Relaxed structures from a DFT study of the aqueous cleavage of the Mo-O bond of MoO2(OH)-OMoO2OH (a cluster model of MoO3) by H2O2 (keeping its O-O bond); 3 further explicit waters

They can include metastable forms and fragments. Learned potentials proposed many of the starting structures.

The reactants' complex (10 H, 2 Mo and 12 O atoms, singlet), relaxed in B3LYP-D4 in a continuum of water:
24
pbc="F F F"
O -2.498 -0.397 1.191
Mo -1.274 -0.45 2.391
O -1.999 -0.775 3.897
O -0.076 -1.797 2.024
O -0.419 1.198 2.468
Mo 0.617 2.401 1.397
O 0.923 3.849 2.276
O -0.252 2.782 -0.073
O 2.126 1.647 0.984
O 0.19 -2.724 -1.356
O 1.027 -2.277 -0.278
O 2.088 0.013 -1.172
O -0.12 1.071 -1.993
O -1.764 -0.817 -1.411
H 0.287 -1.98 1.091
H 2.243 0.595 -0.382
H -0.564 -2.077 -1.35
H 1.483 -1.463 -0.639
H 2.901 0.03 -1.702
H 0.784 0.644 -1.788
H -0.229 1.791 -1.276
H -0.823 0.352 -1.802
H -2.528 -0.96 -1.992
H -2.124 -0.657 -0.505

The products' complex (10 H, 2 Mo and 12 O atoms, singlet), relaxed in B3LYP-D4 in a continuum of water:
24
pbc="F F F"
O 2.414 -0.948 1.856
Mo 2.445 -0.664 0.151
O 4.067 -0.629 -0.403
O 1.584 -1.925 -0.688
O 1.542 1.073 -0.18
Mo -1.406 0.115 2.292
O -1.906 -1.348 1.496
O -2.517 0.541 3.509
O 0.131 -0.384 3.263
O -1.675 1.407 0.84
O -0.355 1.602 1.441
O -1.013 -1.92 -0.859
O -1.551 0.436 -1.72
O 0.764 1.633 -2.47
H 1.267 1.33 -1.18
H 0.971 -0.575 2.774
H -0.128 1.207 -2.411
H 0.755 1.295 0.452
H -0.003 -1.977 -0.795
H -1.356 -1.799 0.092
H -2.402 0.551 -2.173
H -1.233 -1.024 -1.311
H -1.646 0.865 -0.832
H 1.253 1.137 -3.146

An intermediate (10 H, 2 Mo and 12 O atoms, singlet), relaxed in B3LYP-D4 in a continuum of water:
24
pbc="F F F"
O 2.151 -1.285 1.444
Mo 1.401 -1.97 0.035
O 1.944 -3.592 -0.159
O 1.836 -1.037 -1.38
O -0.503 -1.905 0.26
Mo -2.043 -1.498 -0.721
O -2.156 -2.727 -1.882
O -2.05 0.095 -1.79
O -3.432 -1.672 0.242
O -1.703 0.523 0.891
O -1.266 0.077 2.183
O 0.315 2.205 0.313
O 0.427 1.062 -1.941
O 2.378 1.43 1.76
H 2.33 0.446 1.693
H 2.286 1.625 2.705
H -2.438 0.04 -2.682
H -0.732 -0.713 1.957
H 0.188 3.166 0.359
H -0.996 1.183 0.641
H 1.025 0.254 -1.773
H -0.512 0.705 -1.985
H 0.447 1.61 -1.062
H 1.103 1.976 0.895

An intermediate (10 H, 2 Mo and 12 O atoms, singlet), relaxed in B3LYP-D4 in a continuum of water:
24
pbc="F F F"
O -0.599 2.617 1.49
Mo -1.752 1.531 0.776
O -3.226 2.382 0.495
O -2.047 0.19 1.877
O -1.071 0.857 -0.844
Mo 0.132 -0.061 -1.993
O 1.4 -1.076 -1.438
O 0.317 0.385 -3.623
O 1.452 1.609 -1.457
O -1.641 -2.186 -1.25
O -1.24 -1.4 -2.377
O -0.758 -1.93 1.306
O 1.695 -1.236 1.271
O 1.972 1.581 1.092
H -1.28 -1.1 1.618
H 1.085 2.484 -1.662
H -2.6 -2.007 -1.203
H -0.987 -2.033 0.341
H 1.921 0.628 1.319
H 0.246 -1.691 1.355
H 1.819 -1.29 0.296
H 2.344 -1.837 1.67
H 1.693 1.622 -0.467
H 1.124 1.963 1.409

A reactant or product on its own (2 H, 1 Mo and 5 O atoms, singlet), relaxed in B3LYP-D4 in a continuum of water:
8
pbc="F F F"
O 0.398 -0.947 2.185
Mo 0.201 -0.103 0.728
O 1.613 0.784 0.416
O -1.294 1.009 0.899
O -0.025 -1.436 -0.64
O -0.212 -0.546 -1.766
H -1.324 1.857 0.417
H 0.642 -0.62 -2.24
